Relaxed structures: Pt(001) on ZrO2(001) (baddeleyite structure)

The metal film is strained to fit the substrate, and the learned potential PET-MAD placed it. DFT then relaxed the substrate's upper half and the film's two nearest planes, with the rest of the film rigid.

The substrate's slab alone (64 O and 32 Zr atoms), relaxed in r2SCAN+rVV10:
96
Lattice="10.2613 0 0 0 10.4647 0 0 0 28.4042" pbc="T T F"
O 1.502 1.522 5.5
O 6.633 1.522 5.5
O 1.502 6.755 5.5
O 6.633 6.755 5.5
O 3.831 4.196 5.853
O 8.961 4.196 5.853
O 3.831 9.428 5.853
O 8.961 9.428 5.853
Zr 0.28 0.241 6.418
Zr 5.411 0.241 6.418
Zr 0.28 5.473 6.418
Zr 5.411 5.473 6.418
Zr 2.656 2.785 6.655
Zr 7.787 2.785 6.655
Zr 2.656 8.018 6.655
Zr 7.787 8.018 6.655
O 4.166 1.551 7.164
O 9.296 1.551 7.164
O 4.166 6.784 7.164
O 9.296 6.784 7.164
O 1.073 3.913 7.59
O 6.204 3.913 7.59
O 1.073 9.145 7.59
O 6.204 9.145 7.59
O 1.43 1.223 8.071
O 6.561 1.223 8.071
O 1.43 6.456 8.071
O 6.561 6.456 8.071
O 3.413 3.55 8.598
O 8.543 3.55 8.598
O 3.413 8.783 8.598
O 8.543 8.783 8.598
Zr 5.085 2.394 9.004
Zr 10.216 2.394 9.004
Zr 5.085 7.626 9.004
Zr 10.216 7.626 9.004
Zr 2.214 4.996 9.369
Zr 7.345 4.996 9.369
Zr 2.214 10.229 9.369
Zr 7.345 10.229 9.369
O 3.872 0.945 9.763
O 9.002 0.945 9.763
O 3.872 6.177 9.763
O 9.002 6.177 9.763
O 0.624 3.881 10.402
O 5.754 3.881 10.402
O 0.624 9.114 10.402
O 5.754 9.114 10.402
O 1.077 1.329 10.714
O 6.207 1.329 10.714
O 1.077 6.562 10.714
O 6.207 6.562 10.714
O 3.002 4.274 11.239
O 8.132 4.274 11.239
O 3.002 9.506 11.239
O 8.132 9.506 11.239
Zr 4.639 0.237 11.675
Zr 9.77 0.237 11.675
Zr 4.639 5.469 11.675
Zr 9.77 5.469 11.675
Zr 1.778 2.849 12.033
Zr 6.908 2.849 12.033
Zr 1.778 8.081 12.033
Zr 6.908 8.081 12.033
O 3.437 1.673 12.448
O 8.568 1.673 12.448
O 3.437 6.906 12.448
O 8.568 6.906 12.448
O 0.306 4.016 12.957
O 5.436 4.016 12.957
O 0.306 9.249 12.957
O 5.436 9.249 12.957
O 0.647 1.33 13.477
O 5.777 1.33 13.477
O 0.647 6.562 13.477
O 5.777 6.562 13.477
O 2.706 3.705 13.861
O 7.837 3.705 13.861
O 2.706 8.937 13.861
O 7.837 8.937 13.861
Zr 4.199 2.454 14.391
Zr 9.33 2.454 14.391
Zr 4.199 7.686 14.391
Zr 9.33 7.686 14.391
Zr 1.453 5.005 14.625
Zr 6.584 5.005 14.625
Zr 1.453 10.237 14.625
Zr 6.584 10.237 14.625
O 3.021 1.054 15.202
O 8.152 1.054 15.202
O 3.021 6.287 15.202
O 8.152 6.287 15.202
O 0.226 3.724 15.535
O 5.357 3.724 15.535
O 0.226 8.956 15.535
O 5.357 8.956 15.535

The strained film alone (52 Pt atoms), relaxed in r2SCAN+rVV10:
52
Lattice="10.2613 0 0 0 10.4647 0 0 0 28.4042" pbc="T T F"
Pt 2.981 0.002 18.133
Pt 6.928 0.807 18.133
Pt 0.613 1.612 18.133
Pt 4.56 2.417 18.133
Pt 8.507 3.222 18.133
Pt 2.192 4.027 18.133
Pt 6.139 4.832 18.133
Pt 10.085 5.637 18.133
Pt 3.771 6.442 18.133
Pt 7.718 7.247 18.133
Pt 1.403 8.052 18.133
Pt 5.349 8.857 18.133
Pt 9.296 9.662 18.133
Pt 4.956 0.406 19.926
Pt 8.902 1.211 19.926
Pt 2.588 2.016 19.926
Pt 6.534 2.821 19.926
Pt 0.22 3.626 19.926
Pt 4.166 4.431 19.926
Pt 8.113 5.236 19.926
Pt 1.798 6.041 19.926
Pt 5.745 6.846 19.926
Pt 9.692 7.651 19.926
Pt 3.377 8.456 19.926
Pt 7.324 9.261 19.926
Pt 1.009 10.066 19.926
Pt 2.984 0.006 21.733
Pt 6.931 0.811 21.733
Pt 0.616 1.616 21.733
Pt 4.563 2.421 21.733
Pt 8.509 3.226 21.733
Pt 2.195 4.031 21.733
Pt 6.141 4.836 21.733
Pt 10.088 5.641 21.733
Pt 3.773 6.446 21.733
Pt 7.72 7.251 21.733
Pt 1.405 8.056 21.733
Pt 5.352 8.861 21.733
Pt 9.299 9.666 21.733
Pt 4.957 0.408 23.696
Pt 8.904 1.213 23.696
Pt 2.589 2.018 23.696
Pt 6.536 2.823 23.696
Pt 0.221 3.628 23.696
Pt 4.168 4.433 23.696
Pt 8.115 5.238 23.696
Pt 1.8 6.043 23.696
Pt 5.747 6.848 23.696
Pt 9.693 7.653 23.696
Pt 3.379 8.458 23.696
Pt 7.325 9.263 23.696
Pt 1.011 10.068 23.696
